Relaxed point defects in KSbCuAgS4 (I-4)

Each is one defect in a periodic cell, named by the atoms that it adds and removes. Nearby atoms may have rearranged, and its site needn't be the most stable one. Unless it was free, the lattice is the bulk crystal's, which may come from another functional.

Ag in place of one S atom (Ag7Cu6K6S23Sb6, charge +1), loosely relaxed in r2SCAN:
48
Lattice="-6.5724 0 8.8742 -6.5724 0 -8.8742 -3.2862 -9.8587 -4.4371" pbc="T T T"
K -9.795 -9.753 -13.208
S -8.651 -8.289 -10.3
Sb -9.729 -9.78 -8.821
S -8.413 -4.534 -7.418
S -11.085 -8.589 -7.219
Ag -10.028 -6.384 -6.839
Cu -6.552 -3.334 -6.529
Ag -8.045 -8.431 -6.311
S -5.416 -5.237 -5.884
S -11.992 -4.975 -5.791
S -7.641 -1.467 -5.703
Sb -6.755 -6.798 -4.625
Sb -13.197 -6.518 -4.46
K -3.504 -3.272 -4.432
K -9.86 -3.183 -4.445
S -8.172 -5.436 -3.273
S -5.214 -7.757 -3.03
S -11.775 -7.739 -3.002
S -11.701 -1.191 -2.978
S -4.907 -0.941 -2.78
Cu -2.791 -0.315 -2.473
Ag -6.494 -9.857 -2.348
Cu -9.86 -6.647 -2.325
Cu -3.369 -6.525 -2.322
Ag -13.218 -9.841 -2.233
Ag -13.085 -3.389 -2.189
Cu -9.884 -0.037 -2.095
Ag -6.849 -3.737 -1.921
S -8.66 -8.412 -1.453
S -10.99 -4.708 -1.532
S -4.573 -4.693 -1.421
S -8.56 -1.82 -1.418
S -1.837 -1.934 -1.26
K -13.081 -6.441 -0.145
Sb -9.845 -9.832 0.022
K -6.518 -6.739 0.034
Sb -9.856 -3.266 -0.032
Sb -3.312 -3.29 0.04
K -6.688 -0.056 0.255
S -8.3 -4.478 1.274
S -11.28 -8.513 1.388
S -11.31 -2.091 1.428
S -4.687 -2.022 1.507
Ag -9.773 -6.406 2.291
Cu -6.641 -3.168 2.285
S -7.751 -8.012 2.954
S -7.877 -1.434 3.125
S -8.15 -5.304 5.759

Cu in place of one S atom (Ag6Cu7K6S23Sb6, charge +1), loosely relaxed in r2SCAN:
48
Lattice="-6.5724 0 8.8742 -6.5724 0 -8.8742 -3.2862 -9.8587 -4.4371" pbc="T T T"
K -9.803 -9.78 -13.195
S -8.705 -8.248 -10.336
Sb -9.722 -9.708 -8.78
S -8.422 -4.538 -7.407
S -11.159 -8.58 -7.225
Ag -9.932 -6.467 -6.798
Cu -6.564 -3.336 -6.511
Cu -7.857 -8.517 -6.222
S -5.424 -5.239 -5.878
S -11.988 -5 -5.813
S -7.593 -1.476 -5.602
Sb -6.781 -6.848 -4.701
Sb -13.21 -6.515 -4.464
K -9.874 -3.185 -4.468
K -3.575 -3.183 -4.352
S -8.222 -5.496 -3.353
S -5.239 -7.767 -3.084
S -11.813 -7.752 -2.988
S -11.699 -1.197 -2.979
S -4.853 -0.683 -2.632
Ag -6.496 -9.857 -2.387
Cu -3.413 -6.489 -2.388
Cu -2.667 -0.256 -2.394
Ag -13.261 -9.837 -2.281
Cu -9.883 -6.693 -2.339
Ag -13.045 -3.414 -2.195
Cu -9.887 -0.034 -2.119
Ag -6.92 -3.8 -1.967
S -8.646 -8.426 -1.47
S -10.98 -4.745 -1.513
S -4.615 -4.678 -1.448
S -8.57 -1.843 -1.431
S -1.814 -1.976 -1.269
K -13.102 -6.462 -0.137
Sb -9.83 -9.838 0.004
K -6.534 -6.739 0.023
Sb -9.858 -3.283 -0.025
Sb -3.323 -3.304 0.033
K -6.69 -0.036 0.226
S -8.289 -4.478 1.279
S -11.215 -8.464 1.373
S -11.309 -2.102 1.442
S -4.679 -2.015 1.499
Ag -9.751 -6.382 2.296
Cu -6.628 -3.166 2.299
S -7.768 -8.023 2.978
S -7.887 -1.441 3.125
S -8.174 -5.278 5.722

Sb in place of one S atom (Ag6Cu6K6S23Sb7, charge -1), loosely relaxed in r2SCAN:
48
Lattice="-6.5724 0 8.8742 -6.5724 0 -8.8742 -3.2862 -9.8587 -4.4371" pbc="T T T"
S -8.555 -8.449 -10.289
S -11.451 -8.674 -7.578
S -8.379 -4.565 -7.377
S -5.7 -8.426 -7.053
Cu -13.326 -9.827 -6.789
Ag -9.84 -6.669 -6.7
Cu -6.554 -3.342 -6.678
S -11.912 -5.108 -5.938
S -7.753 -1.48 -5.888
Sb -7.816 -8.297 -5.79
S -5.235 -5 -5.694
Sb -13.136 -6.575 -4.532
Sb -6.592 -0.002 -4.462
K -3.308 -9.83 -4.431
K -9.862 -3.26 -4.446
Sb -6.481 -6.461 -4.277
S -11.645 -7.721 -3.088
S -5.202 -1.357 -3.039
S -4.965 -7.683 -2.901
S -7.965 -5.205 -2.915
Ag -12.897 -3.301 -2.394
Ag -6.454 -9.81 -2.263
Cu -9.755 -6.631 -2.275
Cu -3.231 -0.606 -2.287
Cu -3.102 -6.529 -2.213
Ag -6.57 -3.264 -2.226
S -8.545 -8.47 -1.65
S -10.955 -4.76 -1.466
S -8.75 -1.721 -1.471
S -1.836 -2.05 -1.39
S -4.42 -4.785 -1.344
K -13.176 -6.396 -0.248
K -6.66 -6.554 -0.076
Sb -10.003 -9.496 0.025
Sb -9.834 -3.243 -0.025
Sb -3.225 -3.331 0.067
K -6.771 -0.227 0.273
S -8.333 -4.404 1.375
S -11.371 -2.083 1.353
S -4.648 -2.061 1.471
Cu -6.54 -3.185 2.172
Ag -9.812 -0.045 2.41
Ag -10.109 -6.805 2.548
S -7.892 -7.971 2.906
S -7.755 -1.373 3.077
K -9.736 -3.233 4.422
S -5.214 -1.146 5.654
S -7.966 -5.308 5.776

Sb in place of one K atom (Ag6Cu6K5S24Sb7, charge +2), loosely relaxed in r2SCAN:
48
Lattice="-6.5724 0 8.8742 -6.5724 0 -8.8742 -3.2862 -9.8587 -4.4371" pbc="T T T"
Sb -9.89 -9.704 -12.603
S -8.794 -8.405 -10.574
Sb -9.917 -9.809 -8.878
S -11.423 -8.622 -7.482
S -8.438 -4.561 -7.513
Cu -6.634 -3.332 -6.784
Ag -9.844 -6.652 -6.655
Cu -13.227 -9.781 -6.57
S -7.774 -1.329 -6.152
S -5.35 -5.067 -5.969
S -7.762 -8.047 -5.928
S -12.021 -5.341 -5.937
S -14.566 -8.246 -5.456
Sb -6.554 -6.543 -4.582
K -9.881 -3.438 -4.543
K -9.788 -9.837 -4.432
Sb -13.165 -6.642 -4.315
S -4.939 -7.654 -3.143
S -11.576 -1.256 -3.102
S -5.11 -1.165 -3.092
S -7.966 -5.414 -3.048
S -11.668 -7.848 -2.935
Cu -3.224 -6.339 -2.404
Cu -9.82 -6.607 -2.219
Ag -6.646 -3.242 -2.226
Ag -13.165 -3.092 -2.18
Cu -3.248 -0.07 -2.227
S -4.444 -4.531 -1.596
S -11.045 -4.767 -1.478
S -8.57 -8.391 -1.352
S -8.615 -1.783 -1.385
S -1.931 -1.554 -1.065
K -13.147 -6.635 -0.091
K -6.503 -6.412 -0.125
Sb -9.868 -3.301 -0.074
Sb -3.284 -3.229 0.018
S -11.407 -1.987 1.317
S -11.295 -8.649 1.393
S -4.872 -2.191 1.418
S -8.499 -4.508 1.464
Ag -9.612 -0.193 2.041
Ag -9.811 -6.643 2.172
Cu -6.592 -3.466 2.23
Ag -3.53 -0.272 2.526
S -7.689 -1.554 3.065
K -9.867 -3.284 4.38
Sb -6.532 -0.023 4.464
S -7.917 -5.208 5.916

Sb in place of one K atom (Ag6Cu6K5S24Sb7, charge +1, atomic moments summing to 0.8 μB), loosely relaxed in r2SCAN:
48
Lattice="-6.5724 0 8.8742 -6.5724 0 -8.8742 -3.2862 -9.8587 -4.4371" pbc="T T T"
Sb -9.855 -9.704 -12.579
S -8.505 -8.412 -10.973
Sb -9.776 -9.573 -8.738
S -8.442 -4.572 -7.449
S -11.516 -8.702 -7.283
Cu -6.666 -3.263 -6.756
Ag -9.891 -6.734 -6.699
Cu -13.35 -9.844 -6.499
S -7.672 -1.172 -6.075
S -7.725 -8.068 -5.906
S -11.985 -5.237 -5.936
S -5.378 -5.044 -5.937
Sb -6.517 -6.564 -4.542
K -9.794 -3.414 -4.546
K -3.333 -3.241 -4.478
Sb -13.136 -6.605 -4.391
S -11.611 -1.283 -3.172
S -4.865 -7.637 -3.1
S -11.586 -7.782 -3.042
S -7.932 -5.412 -3.018
S -5.191 -1.278 -2.975
Cu -3.11 -6.35 -2.431
Cu -9.775 -6.597 -2.267
Ag -6.653 -3.284 -2.279
Ag -13.162 -3.079 -2.229
Cu -3.333 -0.15 -2.153
S -11.053 -4.804 -1.475
S -4.433 -4.662 -1.506
S -8.567 -8.407 -1.385
S -8.684 -1.806 -1.374
S -1.947 -1.655 -1.077
K -13.194 -6.644 -0.122
Sb -9.909 -3.328 -0.059
K -6.519 -6.489 -0.005
Sb -3.296 -3.281 0.039
K -6.524 -0.018 -0.042
S -11.428 -2.035 1.329
S -11.363 -8.706 1.377
S -4.867 -2.179 1.415
S -8.523 -4.516 1.467
Ag -9.65 -0.084 2.137
Ag -9.945 -6.641 2.159
Cu -6.643 -3.426 2.224
Ag -3.475 -0.289 2.547
S -7.747 -1.51 3.011
S -8.011 -8.137 3.279
Sb -6.571 -0.012 4.42
S -7.883 -5.134 5.82

Sb in place of one Ag atom (Ag5Cu6K6S24Sb7, charge +2), loosely relaxed in r2SCAN:
48
Lattice="-6.5724 0 8.8742 -6.5724 0 -8.8742 -3.2862 -9.8587 -4.4371" pbc="T T T"
S -8.636 -8.359 -10.137
S -11.472 -8.76 -7.505
S -8.304 -4.404 -7.407
Sb -9.884 -6.552 -7.12
Cu -6.426 -3.199 -6.602
S -7.884 -7.897 -5.992
S -11.841 -5.201 -5.936
S -5.327 -5.111 -5.915
S -7.786 -1.485 -5.865
Sb -6.567 -6.501 -4.455
K -3.302 -9.858 -4.43
K -9.796 -9.848 -4.383
Sb -13.153 -6.662 -4.44
K -3.312 -3.329 -4.37
K -9.891 -3.236 -4.386
Sb -6.589 -0.071 -4.417
S -11.643 -7.783 -3.023
S -5.156 -7.782 -3.031
S -8.053 -5.339 -3.047
S -11.788 -1.276 -2.937
S -5.139 -1.221 -2.932
Ag -13.216 -3.358 -2.272
Cu -3.27 -0.004 -2.348
Ag -13.091 -9.795 -2.223
Ag -6.593 -9.813 -2.197
Ag -6.543 -3.364 -2.201
Cu -9.946 -0.169 -2.154
Cu -3.306 -6.627 -2.128
Cu -9.838 -6.545 -2.147
S -8.718 -8.449 -1.422
S -11.005 -4.677 -1.425
S -8.551 -1.819 -1.36
S -2.105 -1.81 -1.426
S -4.478 -4.819 -1.276
K -6.707 -6.623 -0.088
K -13.026 -6.491 -0.077
Sb -9.814 -3.254 0.036
Sb -3.29 -3.221 0.032
S -11.352 -8.596 1.431
S -8.363 -4.523 1.431
S -11.248 -1.982 1.438
S -4.735 -2.074 1.522
Cu -6.61 -3.221 2.171
Ag -9.815 -6.582 2.26
S -7.77 -8.08 2.973
S -7.847 -1.5 3.103
Sb -6.619 -0.028 4.481
S -8.02 -5.409 5.851

Sb in place of one Ag atom (Ag5Cu6K6S24Sb7, charge +1, atomic moments summing to 0.5 μB), loosely relaxed in r2SCAN:
48
Lattice="-6.5724 0 8.8742 -6.5724 0 -8.8742 -3.2862 -9.8587 -4.4371" pbc="T T T"
S -8.648 -8.381 -10.214
S -11.398 -8.755 -7.402
S -8.323 -4.396 -7.324
Sb -9.823 -6.534 -6.661
Cu -6.422 -3.187 -6.57
S -7.676 -8.073 -5.963
S -5.321 -5.111 -5.891
S -12.057 -5.006 -5.901
S -7.779 -1.469 -5.799
Sb -13.18 -6.571 -4.467
Sb -6.541 -6.557 -4.462
K -9.902 -3.251 -4.392
Sb -6.561 -0.027 -4.386
S -11.647 -7.759 -3.107
S -8.045 -5.357 -3.084
S -5.135 -7.807 -3.024
S -11.77 -1.258 -2.986
S -5.108 -1.248 -2.957
Ag -13.197 -3.362 -2.251
Cu -3.187 -0.124 -2.3
Ag -13.146 -9.735 -2.241
Cu -9.844 -6.557 -2.236
Cu -3.329 -6.617 -2.161
Ag -6.579 -3.355 -2.228
Cu -9.935 -0.13 -2.182
S -11.066 -4.725 -1.454
S -8.649 -8.401 -1.439
S -8.605 -1.854 -1.389
S -2.032 -1.876 -1.361
S -4.498 -4.783 -1.346
Sb -9.867 -9.855 -0.011
K -6.596 -6.612 -0.002
K -13.122 -6.509 -0.028
Sb -9.865 -3.291 0
Sb -3.308 -3.287 0.048
K -6.526 -0.015 0.001
S -11.336 -8.627 1.382
S -8.413 -4.526 1.386
S -11.262 -1.99 1.414
S -4.753 -2.072 1.476
Ag -9.832 -6.6 2.246
Cu -6.698 -3.174 2.182
Ag -3.281 -0.012 2.203
S -7.771 -8.058 2.979
S -7.865 -1.401 3.016
K -9.86 -9.848 4.433
K -9.847 -3.296 4.445
S -8.076 -5.407 5.855

Sb in place of one Cu atom (Ag6Cu5K6S24Sb7, charge +2), loosely relaxed in r2SCAN:
48
Lattice="-6.5724 0 8.8742 -6.5724 0 -8.8742 -3.2862 -9.8587 -4.4371" pbc="T T T"
S -8.7 -8.359 -10.33
Sb -10.044 -9.846 -8.872
S -11.408 -8.551 -7.456
S -8.331 -4.511 -7.465
Ag -9.819 -6.58 -6.663
Cu -6.522 -3.324 -6.577
Cu -13.149 -9.721 -6.502
S -7.802 -8.017 -5.917
S -11.846 -5.165 -5.868
S -7.841 -1.47 -5.918
S -5.315 -5.114 -5.674
K -9.83 -9.782 -4.401
Sb -6.691 -6.586 -4.412
Sb -13.023 -6.53 -4.363
K -9.879 -3.289 -4.411
S -5.187 -1.139 -3.076
S -5.509 -8.103 -2.951
S -8.04 -5.306 -2.955
S -14.267 -5.025 -2.957
S -11.564 -1.098 -3.021
S -11.664 -7.775 -2.892
Sb -3.283 -6.622 -2.922
Ag -6.775 -3.114 -2.433
Ag -12.804 -3.087 -2.195
Cu -3.291 -0.022 -2.223
Cu -9.81 -6.587 -2.133
S -2.102 -1.881 -1.584
S -4.472 -4.891 -1.53
S -8.601 -8.417 -1.383
S -10.994 -4.746 -1.286
S -8.671 -1.723 -1.264
Sb -3.173 -3.359 -0.092
Sb -9.842 -9.842 0.021
K -13.088 -6.591 0.016
K -6.67 -6.496 0.034
K -0.097 -0.146 -0.04
Sb -9.83 -3.26 0.122
S -4.879 -2.276 1.145
S -11.317 -8.655 1.455
S -11.323 -2.035 1.51
S -8.447 -4.523 1.562
Ag -9.733 -0.064 2.055
Ag -3.576 -0.387 2.199
Ag -9.909 -6.615 2.336
Cu -6.567 -3.386 2.256
S -7.654 -1.485 2.995
S -7.851 -7.986 3.268
K -9.822 -3.126 4.39

Sb in place of one Cu atom (Ag6Cu5K6S24Sb7, charge +1, atomic moments summing to 0.7 μB), loosely relaxed in r2SCAN:
48
Lattice="-6.5724 0 8.8742 -6.5724 0 -8.8742 -3.2862 -9.8587 -4.4371" pbc="T T T"
S -8.641 -8.249 -10.755
Sb -9.881 -9.78 -8.778
K -6.648 -0.117 -8.84
S -8.324 -4.561 -7.465
S -11.43 -8.634 -7.335
Ag -9.844 -6.649 -6.71
Cu -13.212 -9.757 -6.462
Cu -6.59 -3.282 -6.507
S -7.779 -8.038 -5.938
S -11.829 -5.128 -5.916
S -7.815 -1.457 -5.751
S -5.354 -5.073 -5.672
K -9.809 -9.822 -4.445
Sb -6.703 -6.583 -4.424
Sb -13.01 -6.514 -4.439
K -9.885 -3.285 -4.41
Sb -3.238 -6.519 -3.103
S -5.479 -8.039 -2.957
S -11.617 -7.754 -2.987
S -8.07 -5.31 -2.958
S -11.585 -1.108 -3.045
S -5.222 -1.291 -2.869
Ag -6.803 -3.203 -2.358
Cu -3.354 -0.108 -2.178
Cu -9.817 -6.581 -2.137
Ag -12.814 -3.055 -2.095
S -4.441 -4.866 -1.508
S -2.026 -1.905 -1.493
S -8.611 -8.404 -1.382
S -11.039 -4.764 -1.242
S -8.721 -1.747 -1.232
K -13.168 -6.67 -0.078
Sb -3.17 -3.38 -0.058
Sb -9.865 -9.832 0.009
K -6.604 -6.553 0.049
Sb -9.855 -3.286 0.162
S -4.814 -2.229 1.209
S -11.378 -8.698 1.447
S -8.428 -4.543 1.555
S -11.335 -2.056 1.557
Ag -9.745 -0.03 1.942
Cu -6.567 -3.348 2.238
Ag -10.006 -6.623 2.348
Ag -3.445 -0.35 2.259
S -7.679 -1.457 2.964
S -7.873 -7.941 3.172
K -9.841 -3.083 4.413
S -7.647 -4.954 5.801
